Relaxed structures from a DFT study of these cases:
- a Si dangling bond (backed by three Si) with added F near the interface of Al2O3 on Si(001)
- a Si dangling bond (backed by three Si) near the interface of Al2O3 on Si(001)

They can include metastable forms and reference structures, such as a clean host or a free molecule. Learned potentials proposed many of the starting structures, and made any amorphous part.

A periodic cell (Al54FH4O93Si104, charge +1), relaxed in r2SCAN:
256
Lattice="10.8885 0 0 0 10.8885 0 0.0498 0.3116 31.9149" pbc="T T T"
O 1.437 4.242 0.048
O 4.045 7.156 0.068
Si 8.394 2.603 0.528
Si 0.236 5.306 0.52
Si 5.105 5.976 0.491
Si 6.018 10.444 0.478
Si 7.75 8.778 0.633
Si 10.721 0.464 0.65
Si 2.57 3.201 0.676
Si 3.038 8.287 0.705
Si 6.885 1.362 1.805
Si 1.39 6.972 1.8
Si 6.804 6.996 1.832
Si 9.529 9.71 1.847
Si 1.452 1.558 1.95
Si 9.57 4.182 1.875
Si 4.104 4.406 1.926
Si 4.323 9.699 1.987
Si 5.557 2.938 3.042
Si 2.869 0.167 3.232
Si 8.216 5.621 3.151
Si 0.051 8.331 3.167
Si 8.251 0.166 3.297
Si 0.026 2.866 3.308
Si 2.71 5.67 3.308
Si 5.529 8.283 3.366
Si 4.191 1.671 4.464
Si 6.871 4.246 4.525
Si 1.394 4.241 4.648
Si 9.568 6.972 4.561
Si 6.952 9.628 4.639
Si 1.428 9.688 4.563
Si 9.589 1.511 4.671
Si 4.111 6.957 4.683
Si 5.794 0.469 5.677
Si 5.486 5.548 5.949
Si 0.064 0.118 5.97
Si 2.789 2.861 5.97
Si 8.239 2.936 5.951
Si 10.89 5.589 5.968
Si 2.653 8.235 5.987
Si 8.25 8.281 6.029
F 4.561 10.584 6.658
Si 1.416 1.467 7.337
Si 4.126 4.219 7.331
Si 6.835 6.904 7.332
Si 6.936 1.593 7.358
Si 9.566 4.246 7.351
Si 1.335 6.897 7.375
Si 9.607 9.658 7.355
Si 3.78 9.37 7.662
Si 8.226 0.125 8.694
Si 0.025 2.835 8.689
Si 5.451 2.853 8.694
Si 2.752 5.552 8.701
Si 8.181 5.561 8.723
Si 0.013 8.288 8.739
Si 5.483 8.223 8.762
Si 2.611 0.096 8.856
Si 4.102 1.467 10.051
Si 9.55 1.485 10.103
Si 1.378 4.197 10.052
Si 6.816 4.194 10.08
Si 4.09 6.88 10.123
Si 9.525 6.947 10.076
Si 6.843 9.661 10.059
Si 1.283 9.616 10.204
Si 5.494 0.149 11.396
Si 2.719 2.811 11.399
Si 10.904 5.582 11.389
Si 10.84 0.115 11.544
Si 8.15 2.83 11.456
Si 5.506 5.56 11.478
Si 2.724 8.254 11.471
Si 8.177 8.295 11.459
Si 4.127 4.132 12.721
Si 9.512 4.261 12.729
Si 4.154 9.655 12.701
Si 1.376 1.488 12.832
Si 1.343 6.891 12.82
Si 6.807 1.455 12.862
Si 6.871 6.936 12.876
Si 9.461 9.646 12.904
Si 2.791 5.478 14.035
Si 10.816 2.912 14.079
Si 5.498 8.391 14.129
Si 2.823 10.96 14.086
Si 5.418 2.826 14.19
Si 8.244 5.542 14.248
Si 10.841 8.243 14.199
Si 8.105 11.004 14.32
Si 4.115 6.94 15.278
Si 1.411 4.159 15.392
Si 1.4 9.648 15.393
Si 9.47 1.63 15.543
Si 4.071 1.438 15.581
Si 6.794 4.167 15.551
Si 9.564 6.908 15.714
Si 6.724 9.65 15.755
Si 0.424 0.575 16.447
Si 2.133 2.251 16.595
Si 2.644 8.114 16.635
Si 5.651 5.871 16.664
Si 0.491 5.778 16.783
Si 5.563 0.407 17.125
Si 7.927 2.707 17.058
Si 7.939 8.066 17.055
O 1.544 6.994 17.18
O 6.822 6.863 17.31
O 6.94 1.361 17.522
H 4.847 5.324 17.773
O 3.589 8.701 17.791
H 0.101 0.279 17.869
O 0.413 5.008 18.222
O 2.203 2.331 18.251
O 8.498 8.73 18.41
O 8.264 3.344 18.476
O 5.168 0.359 18.754
Al 1.615 0.839 19.31
Al 1.071 3.614 19.265
O 1.516 10.015 19.269
Al 7.014 0.876 19.429
Al 3.743 8.262 19.457
O 8.777 0.605 19.605
O 2.518 4.664 19.574
O 5.447 7.625 19.578
O 0.339 2.041 19.68
O 5.442 4.696 19.821
Al 1.178 6.039 19.76
O 7.934 5.619 19.856
Al 8.647 9.63 19.942
Al 6.272 6.165 20.014
O 2.262 7.465 20.002
O 10.704 7.197 20.09
Al 7.62 3.782 20.153
O 6.578 2.291 20.324
O 6.904 10.156 20.328
Al 0.869 8.773 20.352
Al 4.431 11.076 20.446
O 2.889 1.035 20.531
Al 9.826 1.601 20.63
Al 3.921 4.424 20.565
O 0.312 4.667 20.595
Al 9.132 6.634 20.703
O 4.286 9.378 20.723
O 10.185 9.629 20.794
Al 6.033 8.69 20.988
O 8.096 8.111 21.09
O 9.071 3.136 21.158
O 4.144 3.033 21.621
O 6.111 6.643 21.765
O 5.229 0.727 21.94
O 10.623 0.932 22.039
O 3.42 5.495 21.991
Al 2.829 1.906 22.072
Al 5.856 2.499 22.071
O 6.935 4.063 22.052
O 1.394 9.211 22.103
Al 10.448 4.441 22.155
O 9.095 5.692 22.231
O 1.543 3.112 22.393
Al 10.659 10.036 22.51
Al 4.662 6.47 22.74
O 6.236 9.137 22.75
O 7.375 1.672 22.909
Al 8.224 8.45 22.892
Al 6.683 10.93 22.915
Al 8.335 3.121 22.971
Al 2.189 4.649 22.974
O 0.734 5.608 23.059
Al 7.238 5.58 23.096
O 10.014 8.309 23.172
O 2.188 0.882 23.333
O 3.998 7.965 23.262
O 8.37 10.223 23.25
O 10.08 3.169 23.445
Al 2.446 8.774 23.402
Al 0.438 1.806 23.51
Al 10.923 7 23.943
O 5.301 2.737 23.962
O 5.505 5.577 23.971
O 7.675 7.151 23.956
O 10.771 10.822 24.241
O 7.965 4.353 24.308
Al 5 9.178 24.278
O 3.008 4.152 24.436
O 5.756 10.829 24.509
O 1.484 7.846 24.568
Al 4.775 4.216 24.703
O 3.221 9.755 24.727
Al 9.157 10.489 24.835
Al 2.166 0.443 25.083
Al 5.095 1.427 25.085
O 1.055 2.06 25.296
O 10.272 6.17 25.354
Al 8.888 5.075 25.585
Al 7.421 7.688 25.642
O 5.733 8.294 25.645
O 3.465 1.577 25.686
O 8.58 9.051 25.701
Al 2.338 3.156 25.842
O 8.584 0.615 26.187
Al 2.027 8.453 26.185
O 7.744 6.11 26.444
O 1.456 10.231 26.429
O 4.53 4.361 26.48
O 5.896 2.026 26.557
O 1.869 4.906 26.589
O 3.492 7.45 26.747
O 9.892 4.242 26.805
Al 0.297 5.766 26.91
Al 3.427 5.719 27.049
Al 7.376 1.38 27.169
O 0.823 7.537 27.177
Al 5.207 8.126 27.411
Al 8.253 9.765 27.362
O 2.774 2.893 27.711
Al 4.756 2.88 27.671
O 7.268 8.308 27.683
Al 0.427 10.884 27.721
Al 9.688 2.996 27.98
O 9.963 9.742 27.964
O 7.979 2.662 28.166
O 5.676 6.556 28.25
Al 7.635 6.609 28.166
O 7.075 10.902 28.216
O 10.641 1.544 28.317
O 4.695 9.436 28.378
O 9.453 6.915 28.535
Al 10.671 8.149 28.48
O 0.525 5.254 28.683
O 4.459 1.368 28.776
Al 1.925 4.218 28.795
O 3.342 5.293 28.831
Al 2.73 1.559 28.934
O 1.818 10.96 28.918
O 5.624 3.789 28.956
Al 5.474 10.765 29.104
O 7.978 5.243 29.289
Al 5.023 5.414 29.397
Al 7.309 3.653 29.516
Al 9.828 5.43 29.609
O 9.915 3.53 29.674
O 1.672 2.727 29.862
O 0.595 8.586 29.892
Al 10.885 2.104 30.144
Al 1.418 9.964 30.354
O 5.716 10.919 30.832
O 0.41 0.461 31.005
O 5.546 5.597 31.015
O 7.55 3.184 31.148
O 10.287 6.028 31.173
H 8.207 8.697 31.165
H 3.436 2.886 31.517
O 2.604 9.677 31.531
O 9.813 2.016 31.884

A periodic cell (Al54FH4O93Si104, charge -1), relaxed in r2SCAN:
256
Lattice="10.8885 0 0 0 10.8885 0 0.0498 0.3116 31.9149" pbc="T T T"
O 4.036 7.095 0.064
Si 8.365 2.576 0.543
Si 0.238 5.304 0.514
Si 5.107 5.931 0.522
Si 6.006 10.43 0.488
Si 7.737 8.762 0.637
Si 10.685 0.434 0.678
Si 2.562 3.2 0.671
Si 3.052 8.255 0.693
Si 6.874 1.332 1.833
Si 1.385 6.973 1.792
Si 6.797 6.98 1.842
Si 1.425 1.556 1.927
Si 9.563 4.167 1.859
Si 9.486 9.701 1.889
Si 4.1 4.355 1.959
Si 4.317 9.668 1.987
Si 5.518 2.851 3.107
Si 2.835 0.156 3.19
Si 8.204 5.592 3.158
Si 0.036 8.319 3.172
Si 0.01 2.862 3.305
Si 2.702 5.665 3.296
Si 8.184 0.122 3.364
Si 5.56 8.292 3.387
Si 4.145 1.557 4.516
Si 6.855 4.209 4.537
Si 1.428 9.68 4.546
Si 1.367 4.268 4.634
Si 9.546 6.971 4.563
Si 9.572 1.498 4.66
Si 4.112 6.957 4.652
Si 6.821 9.704 4.766
Si 2.761 2.888 5.93
Si 5.493 5.564 5.943
Si 0.069 0.127 5.959
Si 8.223 2.895 5.968
Si 0.008 5.626 5.968
Si 2.745 8.309 5.971
Si 8.225 8.305 5.999
Si 5.387 0.26 6.087
F 4.238 1.381 7.166
Si 1.408 1.497 7.325
Si 4.138 4.231 7.318
Si 9.568 4.249 7.338
Si 6.864 6.911 7.33
Si 1.395 6.957 7.339
Si 9.618 9.652 7.335
Si 6.931 1.526 7.366
Si 4.109 9.599 7.36
Si 2.757 0.113 8.711
Si 8.275 0.136 8.698
Si 0.033 2.852 8.682
Si 5.506 2.883 8.7
Si 2.788 5.591 8.676
Si 8.213 5.579 8.719
Si 0.066 8.32 8.717
Si 5.494 8.263 8.697
Si 4.128 1.503 10.045
Si 1.413 4.22 10.024
Si 9.572 6.976 10.049
Si 6.87 9.663 10.029
Si 9.585 1.501 10.105
Si 6.849 4.23 10.083
Si 4.138 6.923 10.087
Si 1.392 9.676 10.109
Si 5.527 0.17 11.371
Si 2.752 2.838 11.393
Si 8.181 2.853 11.449
Si 0.052 5.604 11.368
Si 2.761 8.288 11.429
Si 8.212 8.317 11.438
Si 0.032 0.132 11.496
Si 5.54 5.603 11.463
Si 4.163 4.167 12.707
Si 9.548 4.283 12.716
Si 4.189 9.678 12.681
Si 1.409 1.515 12.823
Si 6.837 1.472 12.846
Si 1.384 6.923 12.789
Si 6.906 6.965 12.865
Si 9.517 9.675 12.863
Si 2.824 5.512 14.02
Si 10.846 2.936 14.072
Si 5.529 8.415 14.116
Si 2.86 10.983 14.07
Si 5.452 2.849 14.176
Si 8.277 5.565 14.235
Si 10.876 8.266 14.175
Si 8.151 11.027 14.294
Si 4.148 6.966 15.275
Si 1.444 4.188 15.379
Si 1.436 9.665 15.376
Si 9.501 1.652 15.539
Si 6.829 4.187 15.543
Si 4.102 1.463 15.572
Si 9.594 6.936 15.699
Si 6.763 9.672 15.735
Si 0.468 0.601 16.426
Si 2.164 2.281 16.581
Si 2.669 8.132 16.628
Si 5.685 5.892 16.655
Si 0.517 5.801 16.768
Si 7.965 8.087 17.045
Si 5.586 0.421 17.105
Si 7.952 2.723 17.054
O 1.573 7.01 17.193
O 6.845 6.889 17.323
O 6.958 1.378 17.529
H 4.889 5.345 17.771
O 3.589 8.724 17.808
H 0.164 0.321 17.86
O 2.199 2.354 18.249
O 0.424 5.032 18.217
O 8.508 8.741 18.419
O 8.277 3.344 18.489
O 5.186 0.371 18.751
Al 1.07 3.625 19.249
Al 1.607 0.85 19.283
O 1.507 10.024 19.296
Al 7.015 0.887 19.415
Al 3.729 8.273 19.463
O 8.778 0.609 19.613
O 2.512 4.674 19.587
O 5.432 7.625 19.603
O 0.34 2.054 19.687
Al 1.167 6.049 19.746
O 5.437 4.694 19.836
O 7.927 5.619 19.866
Al 8.643 9.637 19.944
Al 6.265 6.165 20.022
O 2.253 7.472 20.018
O 10.695 7.206 20.099
Al 7.619 3.781 20.15
O 6.577 2.292 20.331
O 6.905 10.167 20.339
Al 4.431 0.204 20.429
Al 0.86 8.778 20.364
O 2.885 1.047 20.517
Al 9.828 1.607 20.631
Al 3.914 4.427 20.572
O 0.296 4.678 20.586
Al 9.125 6.637 20.708
O 4.281 9.397 20.721
O 10.172 9.627 20.812
Al 6.024 8.708 20.986
O 8.082 8.109 21.099
O 9.069 3.139 21.168
O 4.135 3.035 21.63
O 6.108 6.623 21.782
O 5.221 0.731 21.939
O 10.614 0.934 22.046
O 3.412 5.496 22
Al 2.813 1.906 22.065
Al 5.849 2.499 22.074
O 6.929 4.058 22.061
Al 10.44 4.437 22.147
O 1.38 9.215 22.12
O 9.089 5.694 22.238
O 1.524 3.113 22.38
Al 10.644 10.038 22.521
Al 4.655 6.467 22.751
O 6.219 9.136 22.753
O 7.369 1.669 22.914
Al 8.212 8.445 22.899
Al 6.67 10.931 22.914
Al 8.328 3.119 22.976
Al 2.178 4.644 22.971
O 0.724 5.604 23.063
Al 7.225 5.576 23.101
O 10.001 8.304 23.186
O 2.181 0.893 23.342
O 3.984 7.962 23.268
O 8.357 10.219 23.252
Al 2.432 8.772 23.415
Al 0.429 1.81 23.515
O 10.072 3.172 23.451
O 5.296 2.729 23.972
O 5.489 5.569 23.986
Al 10.909 6.991 23.953
O 7.657 7.148 23.964
O 10.751 10.824 24.248
O 7.953 4.348 24.312
Al 4.985 9.179 24.283
O 2.999 4.117 24.416
O 5.741 10.829 24.511
O 1.469 7.844 24.578
Al 4.753 4.205 24.71
O 3.211 9.762 24.727
Al 9.135 10.493 24.841
Al 2.153 0.451 25.098
Al 5.079 1.424 25.099
O 1.045 2.063 25.299
O 10.246 6.163 25.36
Al 8.871 5.062 25.597
O 5.71 8.284 25.648
O 3.451 1.581 25.717
Al 7.4 7.678 25.653
O 8.546 9.055 25.699
Al 2.312 3.177 25.86
O 8.561 0.625 26.181
Al 2.003 8.441 26.202
O 7.714 6.093 26.445
O 1.436 10.223 26.434
O 4.482 4.344 26.486
O 1.847 4.933 26.51
O 5.879 2.027 26.567
O 9.875 4.221 26.809
O 3.469 7.437 26.762
Al 0.284 5.744 26.913
Al 3.377 5.702 27.068
Al 7.359 1.379 27.179
O 0.801 7.522 27.178
Al 5.181 8.108 27.417
Al 8.225 9.754 27.366
O 2.719 2.911 27.748
Al 4.718 2.866 27.68
O 7.255 8.285 27.678
Al 0.408 10.859 27.747
Al 9.678 2.979 27.997
O 9.934 9.72 27.953
O 7.964 2.657 28.177
Al 7.615 6.585 28.172
O 7.051 10.89 28.207
O 10.609 1.514 28.335
O 5.653 6.544 28.261
O 4.682 9.434 28.363
O 9.443 6.877 28.512
Al 10.642 8.129 28.479
O 0.527 5.224 28.675
O 4.422 1.356 28.766
Al 1.906 4.194 28.936
O 3.312 5.283 28.853
O 1.798 10.937 28.926
Al 2.693 1.542 28.951
O 5.596 3.781 28.95
Al 5.45 10.757 29.119
O 7.962 5.224 29.29
Al 5 5.405 29.421
Al 7.277 3.641 29.532
Al 9.816 5.407 29.616
O 9.914 3.519 29.678
O 1.635 2.675 29.909
O 0.573 8.579 29.873
Al 10.834 2.065 30.195
Al 1.403 9.94 30.376
O 5.71 10.922 30.828
O 0.383 0.414 31.022
O 5.545 5.557 31.027
O 7.535 3.154 31.143
O 10.297 6.029 31.152
H 8.205 8.699 31.164
H 3.437 2.901 31.503
O 2.644 9.621 31.474
O 9.779 1.979 31.859
O 1.503 4.569 31.908

A periodic cell (Al54FH4O93Si104, charge -1), relaxed in r2SCAN:
256
Lattice="10.8885 0 0 0 10.8885 0 0.0498 0.3116 31.9149" pbc="T T T"
O 1.435 4.265 0.005
O 4.035 7.115 0.076
Si 8.352 2.592 0.534
Si 0.225 5.323 0.506
Si 5.101 5.941 0.519
Si 5.987 10.442 0.478
Si 7.719 8.775 0.623
Si 10.681 0.451 0.672
Si 2.546 3.211 0.675
Si 3.046 8.285 0.677
Si 6.832 1.355 1.811
Si 9.544 4.191 1.846
Si 1.371 7.013 1.756
Si 6.789 6.993 1.838
Si 1.413 1.573 1.941
Si 9.478 9.712 1.862
Si 4.087 4.363 1.957
Si 4.3 9.692 1.995
Si 5.492 2.858 3.134
Si 2.823 0.176 3.217
Si 8.19 5.607 3.156
Si 0.025 8.338 3.153
Si 8.163 0.145 3.308
Si 10.87 2.886 3.294
Si 2.7 5.724 3.251
Si 5.528 8.286 3.378
Si 6.828 4.235 4.533
Si 9.542 6.991 4.548
Si 1.401 9.698 4.539
Si 9.497 1.533 4.624
Si 4.126 1.566 4.581
Si 1.345 4.346 4.56
Si 4.085 6.976 4.672
Si 6.864 9.668 4.706
Si 10.87 0.143 5.887
Si 2.743 3.002 5.851
Si 5.465 0.178 5.976
Si 8.159 2.905 5.971
Si 5.48 5.569 5.95
Si 10.893 5.654 5.964
Si 8.236 8.298 6.011
Si 2.735 8.359 5.978
Si 1.207 1.734 7.083
Si 4.116 4.228 7.324
Si 9.529 4.276 7.32
Si 6.878 6.894 7.338
Si 1.399 6.98 7.347
Si 4.181 9.623 7.317
Si 9.602 9.68 7.347
Si 6.836 1.515 7.353
F 2.24 0.856 7.968
Si 8.22 0.135 8.698
Si 5.45 2.854 8.705
Si 10.862 2.915 8.678
Si 2.783 5.597 8.688
Si 8.211 5.576 8.732
Si 0.06 8.338 8.725
Si 5.513 8.27 8.69
Si 3.471 10.275 9.427
Si 1.413 4.221 10.026
Si 4.196 1.478 10.134
Si 9.565 1.493 10.085
Si 6.841 4.196 10.072
Si 4.147 6.936 10.081
Si 9.584 6.969 10.063
Si 6.864 9.649 10.058
Si 1.377 9.611 10.186
Si 2.748 2.821 11.382
Si 0.065 5.596 11.387
Si 5.53 5.577 11.441
Si 8.226 8.309 11.444
Si 0.019 0.127 11.482
Si 5.594 0.169 11.45
Si 8.184 2.836 11.454
Si 2.77 8.245 11.47
Si 4.169 4.138 12.704
Si 9.551 4.272 12.716
Si 4.199 9.666 12.688
Si 1.409 1.497 12.818
Si 1.407 6.873 12.844
Si 6.899 1.456 12.916
Si 6.902 6.946 12.854
Si 9.531 9.662 12.873
Si 10.851 2.916 14.073
Si 2.842 5.462 14.052
Si 5.529 8.397 14.124
Si 2.865 10.964 14.074
Si 5.468 2.835 14.183
Si 8.276 5.555 14.233
Si 10.886 8.242 14.184
Si 8.197 11.002 14.344
Si 4.159 6.94 15.286
Si 1.451 4.154 15.393
Si 1.442 9.646 15.381
Si 6.834 4.18 15.548
Si 4.112 1.448 15.57
Si 9.531 1.635 15.569
Si 9.593 6.922 15.705
Si 6.773 9.65 15.745
Si 0.493 0.579 16.451
Si 2.181 2.259 16.598
Si 2.675 8.111 16.629
Si 5.693 5.876 16.67
Si 0.521 5.782 16.768
Si 5.593 0.405 17.105
Si 7.96 2.713 17.056
Si 7.967 8.068 17.06
O 1.576 6.992 17.201
O 6.847 6.87 17.357
O 6.964 1.369 17.531
H 4.891 5.323 17.779
O 3.591 8.711 17.808
H 0.182 0.298 17.885
O 0.426 5.02 18.223
O 2.218 2.347 18.266
O 8.512 8.729 18.431
O 8.273 3.339 18.493
O 5.193 0.367 18.756
Al 1.614 0.843 19.286
Al 1.086 3.618 19.25
O 1.53 10.014 19.308
Al 7.018 0.885 19.414
Al 3.727 8.278 19.467
O 8.781 0.608 19.615
O 2.527 4.675 19.58
O 5.43 7.627 19.608
O 0.347 2.05 19.689
Al 1.175 6.044 19.739
O 5.457 4.691 19.841
O 7.936 5.619 19.867
Al 8.649 9.637 19.946
Al 6.275 6.171 20.009
O 2.258 7.467 20.027
Al 7.614 3.783 20.148
O 10.702 7.201 20.099
O 6.582 2.288 20.336
O 6.911 10.169 20.349
Al 4.436 0.204 20.43
Al 0.867 8.771 20.367
O 2.89 1.043 20.523
Al 9.83 1.61 20.628
Al 3.926 4.427 20.566
O 0.318 4.672 20.594
Al 9.13 6.64 20.705
O 4.284 9.398 20.727
O 10.18 9.626 20.811
Al 6.025 8.709 20.986
O 8.089 8.11 21.101
O 9.072 3.143 21.168
O 4.14 3.037 21.629
O 6.117 6.622 21.778
O 5.222 0.732 21.944
O 10.613 0.936 22.047
O 3.42 5.495 21.996
Al 2.823 1.903 22.066
Al 5.854 2.499 22.073
O 6.933 4.057 22.063
Al 10.441 4.439 22.145
O 1.384 9.213 22.123
O 9.095 5.698 22.237
O 1.533 3.107 22.389
Al 10.651 10.04 22.519
Al 4.662 6.469 22.744
O 6.221 9.136 22.755
O 7.372 1.67 22.921
Al 8.218 8.447 22.896
Al 6.673 10.931 22.911
Al 8.331 3.121 22.974
Al 2.182 4.645 22.965
O 0.728 5.604 23.065
Al 7.23 5.579 23.094
O 10.005 8.309 23.187
O 2.185 0.889 23.342
O 3.988 7.961 23.268
O 8.358 10.22 23.253
Al 2.437 8.77 23.415
Al 0.434 1.815 23.509
O 10.076 3.175 23.451
Al 10.913 6.993 23.948
O 5.295 2.734 23.97
O 5.494 5.575 23.983
O 7.664 7.149 23.961
O 10.756 10.825 24.248
O 7.957 4.352 24.311
Al 4.99 9.179 24.279
O 3 4.131 24.419
O 5.743 10.83 24.511
O 1.473 7.842 24.578
Al 4.757 4.211 24.704
O 3.211 9.758 24.733
Al 9.139 10.493 24.837
Al 2.154 0.451 25.094
Al 5.08 1.426 25.092
O 1.046 2.065 25.298
O 10.251 6.173 25.359
Al 8.873 5.072 25.591
Al 7.404 7.683 25.646
O 5.716 8.288 25.645
O 3.453 1.583 25.71
O 8.552 9.057 25.701
Al 2.315 3.177 25.85
O 8.564 0.622 26.183
Al 2.01 8.451 26.196
O 7.719 6.102 26.444
O 1.437 10.23 26.432
O 4.492 4.352 26.482
O 1.849 4.933 26.526
O 5.88 2.03 26.561
O 9.877 4.233 26.806
O 3.474 7.444 26.756
Al 0.286 5.759 26.909
Al 3.387 5.71 27.058
Al 7.36 1.383 27.172
O 0.807 7.534 27.182
Al 5.184 8.116 27.411
Al 8.228 9.762 27.364
O 2.726 2.914 27.735
Al 4.722 2.874 27.671
O 7.252 8.298 27.682
Al 0.406 10.873 27.736
Al 9.676 2.989 27.988
O 9.937 9.732 27.955
O 7.963 2.665 28.165
Al 7.615 6.599 28.168
O 7.051 10.899 28.208
O 10.609 1.527 28.329
O 5.654 6.552 28.257
O 4.677 9.443 28.353
O 9.442 6.894 28.513
Al 10.647 8.142 28.482
O 0.522 5.239 28.674
O 4.424 1.366 28.762
O 3.314 5.292 28.843
Al 2.695 1.555 28.943
O 5.597 3.789 28.946
Al 1.906 4.206 28.895
O 1.795 10.953 28.918
Al 5.446 10.764 29.107
O 7.96 5.236 29.285
Al 5 5.413 29.413
Al 7.279 3.65 29.518
Al 9.813 5.419 29.606
O 9.907 3.529 29.673
O 1.636 2.697 29.891
O 0.569 8.595 29.883
Al 10.838 2.084 30.182
Al 1.404 9.96 30.367
O 5.689 10.921 30.821
O 0.389 0.439 31.02
O 5.536 5.573 31.023
O 7.527 3.162 31.132
O 10.285 6.043 31.145
H 8.175 8.702 31.15
O 2.664 9.651 31.449
H 3.412 2.901 31.507
O 9.773 1.996 31.862
